Relaxed structures: GaAs0.3125Sb0.6875/Al0.875Ga0.125As0.4375Sb0.5625 on GaAs0.3125Sb0.6875(001)

Each layer is strained to the substrate's lattice, and an alloy is one quasirandom cell.

Bulk Al0.875Ga0.125As0.4375Sb0.5625, strained in its (001) plane (14 Al, 7 As, 2 Ga and 9 Sb atoms), relaxed in r2SCAN+rVV10:
32
Lattice="8.4372 0 0 0 8.4372 0 0 0 11.8206" pbc="T T T"
Al 0.029 4.094 0.646
Al 0.117 0.118 0.741
Al 4.202 4.218 0.765
Al 4.088 0.01 0.858
As 2.062 0.047 2.28
Sb 6.359 0.034 2.264
Sb 2.074 4.194 2.285
Sb 6.372 4.185 2.275
Al 1.996 6.44 3.679
Al 2.1 2.019 3.788
Al 6.462 6.336 3.813
Al 6.329 2.1 3.916
As 0.051 2.094 5.203
As 4.161 2.087 5.198
As 0.066 6.345 5.212
Sb 4.176 6.344 5.196
Al 0.118 4.212 6.549
Al 0.105 0.007 6.566
Al 4.09 4.099 6.647
Ga 4.118 0.1 6.671
As 2.072 0.03 8.067
Sb 6.355 0.039 8.058
As 2.069 4.183 8.069
Sb 6.354 4.175 8.06
Ga 2.097 6.329 9.395
Al 2.008 2.105 9.481
Al 6.321 6.341 9.565
Al 6.452 2.091 9.689
As 0.073 2.081 11.044
Sb 4.17 2.088 11.047
Sb 4.153 6.356 11.05
Sb 0.05 6.347 11.053

A superlattice of the two layers (22 Al, 20 As, 26 Ga and 28 Sb atoms), relaxed in r2SCAN:
96
Lattice="8.4372 0 0 0 8.4372 0 0 0 35.6334" pbc="T T T"
Ga 0.029 4.238 0.638
Ga 4.193 4.124 0.733
Ga 0.072 8.42 0.794
Ga 4.131 0.072 0.888
Sb 6.362 4.223 2.222
Sb 6.353 0.003 2.333
Sb 2.076 4.215 2.258
As 2.069 8.432 2.286
Ga 1.996 2.019 3.711
Ga 6.461 2.15 3.818
Ga 2.1 6.405 3.759
Ga 6.331 6.297 3.859
As 0.044 2.116 5.232
Sb 4.195 2.117 5.179
As 0.029 6.323 5.192
As 4.184 6.317 5.188
Ga 0.095 4.236 6.619
Ga 4.218 8.342 6.601
Ga 0.011 8.425 6.55
Ga 4.113 4.307 6.668
As 2.097 4.242 8.11
Sb 6.332 4.239 8.137
Sb 2.103 8.424 8.13
Sb 6.342 8.419 8.122
Ga 2.11 2.221 9.571
Ga 2.099 6.225 9.592
Ga 6.324 2.095 9.681
Ga 6.338 6.345 9.709
Sb 0.034 2.117 11.204
Sb 4.181 2.118 11.208
Sb 0.039 6.32 11.203
Sb 4.182 6.321 11.21
Ga 4.233 4.22 12.776
Ga 8.424 4.234 12.756
Ga 0.127 8.419 12.775
Ga 4.088 8.436 12.798
Sb 6.341 8.422 14.225
Sb 2.097 4.231 14.291
Sb 6.342 4.238 14.346
As 2.092 8.417 14.288
Ga 2.043 2.012 15.711
Ga 6.423 2.06 15.808
Ga 2.099 6.415 15.797
Ga 6.334 6.386 15.891
As 0.043 2.06 17.19
Sb 4.201 2.071 17.239
As 0.028 6.375 17.234
As 4.187 6.393 17.229
Al 0.02 4.2 18.497
Al 0.086 0.018 18.639
Al 4.21 4.345 18.616
Al 4.117 8.338 18.766
Sb 2.075 4.224 20.136
Sb 6.37 4.22 20.148
As 2.062 0.004 20.155
Sb 6.361 8.435 20.193
Al 2.101 2.018 21.632
Al 1.995 6.43 21.595
Al 6.328 2.112 21.779
Al 6.47 6.323 21.751
As 0.055 2.099 23.075
As 4.156 2.092 23.075
As 0.074 6.34 23.14
Sb 4.175 6.336 23.115
Al 0.106 0.019 24.471
Al 0.119 4.2 24.46
Ga 4.116 0.107 24.571
Al 4.087 4.089 24.555
As 2.071 0.037 25.98
Sb 6.355 0.047 25.974
As 2.069 4.176 25.982
Sb 6.352 4.17 25.977
Ga 2.095 6.325 27.315
Al 2.011 2.108 27.405
Al 6.321 6.341 27.485
Al 6.453 2.094 27.618
As 0.078 2.087 28.974
Sb 4.168 2.096 28.979
Sb 0.051 6.341 28.984
Sb 4.15 6.349 28.981
Al 0.03 4.09 30.418
Al 0.125 0.119 30.488
Al 4.196 4.216 30.537
Al 4.073 0.013 30.602
Sb 6.354 0.04 31.983
As 2.061 0.054 32.05
Sb 2.071 4.185 32.078
Sb 6.369 4.174 32.054
Al 1.993 6.448 33.456
Al 6.462 6.363 33.545
Al 2.098 2.008 33.599
Al 6.326 2.064 33.681
As 4.185 2.048 35.002
As 0.023 2.06 34.998
As 0.04 6.381 34.958
Sb 4.197 6.369 34.952
